Relaxed structures from a DFT study of SiH3SiH2 adsorbed on Mo(321)

They can include metastable forms and reference structures, such as a clean host or a free molecule. Learned potentials proposed many of the starting structures, and made any amorphous part.

A slab (H5Mo66Si2), relaxed in rev-vdW-DF2 with the first 30 atoms held:
73
Lattice="9.9571 0 0 -1.9914 11.1768 0 0 0 25" pbc="T T F"
Mo 0 0 6
Mo 7.966 1.863 6
Mo 5.974 3.726 6
Mo 3.983 5.588 6
Mo 1.991 7.451 6
Mo 0 9.314 6
Mo 2.987 0.532 6.841
Mo 0.996 2.395 6.841
Mo 8.961 4.258 6.841
Mo 6.97 6.121 6.841
Mo 4.978 7.983 6.841
Mo 2.987 9.846 6.841
Mo 5.974 1.065 7.683
Mo 3.983 2.927 7.683
Mo 1.991 4.79 7.683
Mo 0 6.653 7.683
Mo 7.966 8.516 7.683
Mo 5.974 10.379 7.683
Mo 8.961 1.597 8.525
Mo 6.97 3.46 8.525
Mo 4.978 5.322 8.525
Mo 2.987 7.185 8.525
Mo 0.996 9.048 8.525
Mo -0.996 10.911 8.525
Mo 3.983 0.266 9.366
Mo 1.991 2.129 9.366
Mo 0 3.992 9.366
Mo 7.966 5.854 9.366
Mo 5.974 7.717 9.366
Mo 3.983 9.58 9.366
Mo 6.996 0.791 10.211
Mo 4.999 2.66 10.219
Mo 3.007 4.514 10.219
Mo 1.011 6.376 10.221
Mo -0.973 8.238 10.223
Mo 6.996 10.105 10.222
Mo 5.996 5.048 11.037
Mo 4.019 6.887 11.041
Mo 0.03 1.308 11.075
Mo 8.006 3.178 11.073
Mo 2.034 8.76 11.073
Mo 0.04 10.616 11.073
Mo 3.015 1.833 11.897
Mo 1.027 3.692 11.907
Mo -0.954 5.591 11.894
Mo 7.01 7.447 11.923
Mo 5.002 9.288 11.894
Mo 3.032 11.163 11.896
Mo 5.985 2.381 12.74
Mo 2.082 6.108 12.73
Mo 7.986 0.529 12.781
Mo 4.005 4.237 12.753
Mo 0.071 7.976 12.816
Mo 8.012 9.807 12.772
Mo 0.955 1.077 13.489
Mo 6.951 4.784 13.496
Mo 4.969 6.663 13.519
Mo 3.01 8.566 13.464
Mo 0.975 10.399 13.487
Mo 8.961 2.924 13.55
Mo 3.954 1.555 14.203
Mo 1.958 3.441 14.231
Mo 0.038 5.28 14.226
Mo 3.956 10.928 14.243
Mo 5.914 9.109 14.27
Mo 7.969 7.158 14.364
H -0.077 7.25 14.655
H 6.525 4.248 15.21
H 4.672 6.356 15.477
Si 8.076 4.707 15.719
Si 6.011 7.133 15.92
H 5.249 8.615 16.009
H 7.785 4.31 17.136

A slab (H5Mo66Si2), relaxed in rev-vdW-DF2 with the first 30 atoms held:
73
Lattice="9.9571 0 0 -1.9914 11.1768 0 0 0 25" pbc="T T F"
Mo 0 0 6
Mo 7.966 1.863 6
Mo 5.974 3.726 6
Mo 3.983 5.588 6
Mo 1.991 7.451 6
Mo 0 9.314 6
Mo 2.987 0.532 6.841
Mo 0.996 2.395 6.841
Mo 8.961 4.258 6.841
Mo 6.97 6.121 6.841
Mo 4.978 7.983 6.841
Mo 2.987 9.846 6.841
Mo 5.974 1.065 7.683
Mo 3.983 2.927 7.683
Mo 1.991 4.79 7.683
Mo 0 6.653 7.683
Mo 7.966 8.516 7.683
Mo 5.974 10.379 7.683
Mo 8.961 1.597 8.525
Mo 6.97 3.46 8.525
Mo 4.978 5.322 8.525
Mo 2.987 7.185 8.525
Mo 0.996 9.048 8.525
Mo -0.996 10.911 8.525
Mo 3.983 0.266 9.366
Mo 1.991 2.129 9.366
Mo 0 3.992 9.366
Mo 7.966 5.854 9.366
Mo 5.974 7.717 9.366
Mo 3.983 9.58 9.366
Mo 6.99 0.788 10.223
Mo 4.999 2.653 10.217
Mo 3.008 4.518 10.213
Mo 1.017 6.385 10.21
Mo -0.97 8.249 10.214
Mo 6.998 10.11 10.224
Mo 0.021 1.317 11.044
Mo 7.993 3.166 11.039
Mo 6.011 5.032 11.07
Mo 4.023 6.891 11.072
Mo 2.033 8.764 11.065
Mo 0.044 10.635 11.082
Mo 3.009 1.877 11.89
Mo 1.024 3.722 11.895
Mo -0.969 5.573 11.887
Mo 7.018 7.432 11.898
Mo 5.017 9.283 11.9
Mo 3.024 11.166 11.92
Mo 7.99 0.511 12.765
Mo 6.027 2.386 12.753
Mo 4.047 4.221 12.772
Mo 2.034 6.097 12.768
Mo 0.03 7.973 12.772
Mo 7.99 9.831 12.761
Mo 1.024 1.048 13.521
Mo 8.964 2.957 13.509
Mo 6.973 4.842 13.478
Mo 4.95 6.668 13.492
Mo 2.958 8.528 13.489
Mo 1.007 10.353 13.481
Mo 7.955 7.164 14.236
Mo 5.949 9.005 14.211
Mo 3.986 10.87 14.234
Mo 3.992 1.569 14.261
Mo 1.962 3.52 14.306
Mo -0.012 5.399 14.284
H 0.915 0.395 15.281
H 8.671 2.408 15.271
H 3.636 0.826 15.924
Si 2.026 1.526 15.883
Si -0.042 3.362 15.857
H 1.777 1.125 17.304
H -0.408 3.098 17.289

A slab (H5Mo66Si2), relaxed in rev-vdW-DF2 with the first 30 atoms held:
73
Lattice="9.9571 0 0 -1.9914 11.1768 0 0 0 25" pbc="T T F"
Mo 0 0 6
Mo 7.966 1.863 6
Mo 5.974 3.726 6
Mo 3.983 5.588 6
Mo 1.991 7.451 6
Mo 0 9.314 6
Mo 2.987 0.532 6.841
Mo 0.996 2.395 6.841
Mo 8.961 4.258 6.841
Mo 6.97 6.121 6.841
Mo 4.978 7.983 6.841
Mo 2.987 9.846 6.841
Mo 5.974 1.065 7.683
Mo 3.983 2.927 7.683
Mo 1.991 4.79 7.683
Mo 0 6.653 7.683
Mo 7.966 8.516 7.683
Mo 5.974 10.379 7.683
Mo 8.961 1.597 8.525
Mo 6.97 3.46 8.525
Mo 4.978 5.322 8.525
Mo 2.987 7.185 8.525
Mo 0.996 9.048 8.525
Mo -0.996 10.911 8.525
Mo 3.983 0.266 9.366
Mo 1.991 2.129 9.366
Mo 0 3.992 9.366
Mo 7.966 5.854 9.366
Mo 5.974 7.717 9.366
Mo 3.983 9.58 9.366
Mo 6.986 0.793 10.216
Mo 4.995 2.652 10.215
Mo 3.006 4.521 10.217
Mo 1.02 6.377 10.223
Mo -0.97 8.244 10.22
Mo 6.997 10.104 10.214
Mo 7.987 3.174 11.028
Mo 0.035 1.311 11.074
Mo 6.018 5.031 11.067
Mo 4.025 6.899 11.069
Mo 2.033 8.753 11.072
Mo 0.033 10.627 11.083
Mo 3.022 1.837 11.905
Mo 1.04 3.709 11.89
Mo -0.964 5.568 11.905
Mo 7.014 7.434 11.908
Mo 5.023 9.295 11.902
Mo 3.019 11.151 11.906
Mo 7.978 0.519 12.744
Mo 4.067 4.252 12.739
Mo 5.991 2.379 12.75
Mo 2.032 6.11 12.823
Mo 0.029 7.952 12.78
Mo 7.982 9.849 12.781
Mo 8.921 2.948 13.494
Mo 6.959 4.833 13.484
Mo 4.98 6.688 13.477
Mo 2.968 8.532 13.484
Mo 0.966 10.396 13.487
Mo 0.98 1.057 13.576
Mo 3.94 1.597 14.232
Mo 2.016 3.433 14.223
Mo 7.98 7.149 14.241
Mo 5.954 9.03 14.223
Mo 3.964 10.877 14.204
Mo -0.052 5.314 14.288
H 1.859 5.398 14.674
H 8.488 2.897 15.305
Si 0.158 2.532 15.665
H 8.621 0.75 17.826
Si 9.583 1.895 17.859
H 0.865 1.469 18.573
H 8.954 3.026 18.607

A slab (H5Mo66Si2), relaxed in rev-vdW-DF2 with the first 30 atoms held:
73
Lattice="9.9571 0 0 -1.9914 11.1768 0 0 0 25" pbc="T T F"
Mo 0 0 6
Mo 7.966 1.863 6
Mo 5.974 3.726 6
Mo 3.983 5.588 6
Mo 1.991 7.451 6
Mo 0 9.314 6
Mo 2.987 0.532 6.841
Mo 0.996 2.395 6.841
Mo 8.961 4.258 6.841
Mo 6.97 6.121 6.841
Mo 4.978 7.983 6.841
Mo 2.987 9.846 6.841
Mo 5.974 1.065 7.683
Mo 3.983 2.927 7.683
Mo 1.991 4.79 7.683
Mo 0 6.653 7.683
Mo 7.966 8.516 7.683
Mo 5.974 10.379 7.683
Mo 8.961 1.597 8.525
Mo 6.97 3.46 8.525
Mo 4.978 5.322 8.525
Mo 2.987 7.185 8.525
Mo 0.996 9.048 8.525
Mo -0.996 10.911 8.525
Mo 3.983 0.266 9.366
Mo 1.991 2.129 9.366
Mo 0 3.992 9.366
Mo 7.966 5.854 9.366
Mo 5.974 7.717 9.366
Mo 3.983 9.58 9.366
Mo 6.987 0.791 10.221
Mo 4.995 2.659 10.22
Mo 3.007 4.519 10.213
Mo 1.016 6.383 10.215
Mo -0.975 8.246 10.218
Mo 6.992 10.105 10.221
Mo 7.993 3.175 11.038
Mo 0.033 1.315 11.062
Mo 6.016 5.033 11.068
Mo 4.026 6.896 11.073
Mo 2.031 8.758 11.064
Mo 0.035 10.626 11.074
Mo 3.032 1.843 11.901
Mo 1.041 3.699 11.905
Mo -0.963 5.563 11.906
Mo 7.013 7.424 11.91
Mo 5.007 9.29 11.899
Mo 3 11.16 11.855
Mo 7.959 0.523 12.732
Mo 5.986 2.373 12.75
Mo 4.01 4.249 12.772
Mo 2.014 6.1 12.765
Mo 0.029 7.946 12.77
Mo 7.961 9.825 12.799
Mo 0.984 1.085 13.549
Mo 8.929 2.969 13.518
Mo 6.938 4.828 13.487
Mo 4.948 6.651 13.486
Mo 2.982 8.544 13.49
Mo 1.011 10.372 13.492
Mo 3.975 1.583 14.223
Mo 1.974 3.446 14.236
Mo -0.02 5.327 14.228
Mo 7.947 7.149 14.253
Mo 5.972 9.022 14.255
H -0.824 10.506 14.304
Mo 3.975 10.902 14.28
H 8.425 2.734 15.326
Si 9.499 1.5 15.627
H 6.508 0.561 15.931
Si 5.948 10.918 16.041
H 0.052 2.081 16.929
H 5.814 10.607 17.513

A slab (H5Mo66Si2), relaxed in rev-vdW-DF2 with the first 30 atoms held:
73
Lattice="9.9571 0 0 -1.9914 11.1768 0 0 0 25" pbc="T T F"
Mo 0 0 6
Mo 7.966 1.863 6
Mo 5.974 3.726 6
Mo 3.983 5.588 6
Mo 1.991 7.451 6
Mo 0 9.314 6
Mo 2.987 0.532 6.841
Mo 0.996 2.395 6.841
Mo 8.961 4.258 6.841
Mo 6.97 6.121 6.841
Mo 4.978 7.983 6.841
Mo 2.987 9.846 6.841
Mo 5.974 1.065 7.683
Mo 3.983 2.927 7.683
Mo 1.991 4.79 7.683
Mo 0 6.653 7.683
Mo 7.966 8.516 7.683
Mo 5.974 10.379 7.683
Mo 8.961 1.597 8.525
Mo 6.97 3.46 8.525
Mo 4.978 5.322 8.525
Mo 2.987 7.185 8.525
Mo 0.996 9.048 8.525
Mo -0.996 10.911 8.525
Mo 3.983 0.266 9.366
Mo 1.991 2.129 9.366
Mo 0 3.992 9.366
Mo 7.966 5.854 9.366
Mo 5.974 7.717 9.366
Mo 3.983 9.58 9.366
Mo 6.992 0.794 10.211
Mo 5 2.655 10.216
Mo 3.01 4.518 10.219
Mo 1.006 6.374 10.218
Mo -0.976 8.243 10.219
Mo 6.994 10.104 10.218
Mo 3.999 6.891 11.023
Mo 0.038 1.301 11.068
Mo 8.002 3.176 11.073
Mo 6.02 5.033 11.077
Mo 2.033 8.753 11.075
Mo 0.043 10.616 11.073
Mo 3.025 1.84 11.901
Mo 1.031 3.699 11.904
Mo -0.959 5.579 11.919
Mo 6.996 7.451 11.896
Mo 4.994 9.294 11.891
Mo 3.026 11.161 11.905
Mo 8 0.506 12.764
Mo 6.001 2.389 12.775
Mo 4.006 4.243 12.763
Mo 2.026 6.104 12.768
Mo 0.068 7.972 12.769
Mo 7.992 9.806 12.785
Mo 0.961 1.072 13.48
Mo 8.93 2.953 13.483
Mo 6.95 4.792 13.508
Mo 4.961 6.662 13.465
Mo 2.993 8.543 13.48
Mo 0.971 10.409 13.488
Mo 3.969 1.565 14.221
Mo 1.963 3.43 14.215
Mo -0.002 5.298 14.245
Mo 8.001 7.127 14.256
Mo 5.907 9.16 14.303
Mo 3.966 10.927 14.25
Si 5.895 7.005 15.779
H 7.515 6.892 16.096
H 5.68 8.621 16.124
H 5.357 4.587 17.703
Si 5.061 6.05 17.753
H 3.583 6.255 17.78
H 5.667 6.634 18.989

A slab (H5Mo66Si2), relaxed in rev-vdW-DF2 with the first 30 atoms held:
73
Lattice="9.9571 0 0 -1.9914 11.1768 0 0 0 25" pbc="T T F"
Mo 0 0 6
Mo 7.966 1.863 6
Mo 5.974 3.726 6
Mo 3.983 5.588 6
Mo 1.991 7.451 6
Mo 0 9.314 6
Mo 2.987 0.532 6.841
Mo 0.996 2.395 6.841
Mo 8.961 4.258 6.841
Mo 6.97 6.121 6.841
Mo 4.978 7.983 6.841
Mo 2.987 9.846 6.841
Mo 5.974 1.065 7.683
Mo 3.983 2.927 7.683
Mo 1.991 4.79 7.683
Mo 0 6.653 7.683
Mo 7.966 8.516 7.683
Mo 5.974 10.379 7.683
Mo 8.961 1.597 8.525
Mo 6.97 3.46 8.525
Mo 4.978 5.322 8.525
Mo 2.987 7.185 8.525
Mo 0.996 9.048 8.525
Mo -0.996 10.911 8.525
Mo 3.983 0.266 9.366
Mo 1.991 2.129 9.366
Mo 0 3.992 9.366
Mo 7.966 5.854 9.366
Mo 5.974 7.717 9.366
Mo 3.983 9.58 9.366
Mo 6.993 0.796 10.225
Mo 4.997 2.655 10.217
Mo 3 4.515 10.213
Mo 1.014 6.383 10.216
Mo -0.975 8.252 10.215
Mo 6.997 10.111 10.224
Mo 7.99 3.175 11.036
Mo 0.039 1.319 11.07
Mo 6.008 5.031 11.064
Mo 4.025 6.894 11.068
Mo 2.029 8.754 11.064
Mo 0.04 10.624 11.076
Mo 3.028 1.848 11.92
Mo 1.024 3.723 11.899
Mo -0.988 5.57 11.851
Mo 7.011 7.437 11.903
Mo 5.019 9.292 11.905
Mo 3.02 11.158 11.893
Mo 7.973 0.524 12.746
Mo 5.992 2.379 12.767
Mo 4.028 4.243 12.77
Mo 2.025 6.087 12.771
Mo 0.025 7.916 12.768
Mo 7.972 9.834 12.796
Mo 8.939 2.96 13.497
Mo 6.966 4.841 13.462
Mo 4.954 6.683 13.483
Mo 2.956 8.524 13.477
Mo 0.99 10.353 13.495
Mo 1.013 1.076 13.559
Mo 3.978 1.578 14.249
Mo 5.955 8.994 14.223
Mo 3.938 10.89 14.206
Mo 2.016 3.432 14.302
Mo -0.043 5.364 14.308
Mo 7.959 7.156 14.261
H -0.836 10.501 14.336
H 8.543 2.692 15.328
Si 0.12 2.178 15.698
H -0.235 5.332 16.218
Si 1.096 4.356 16.396
H -0.256 1.485 16.977
H 1.236 4.531 17.877
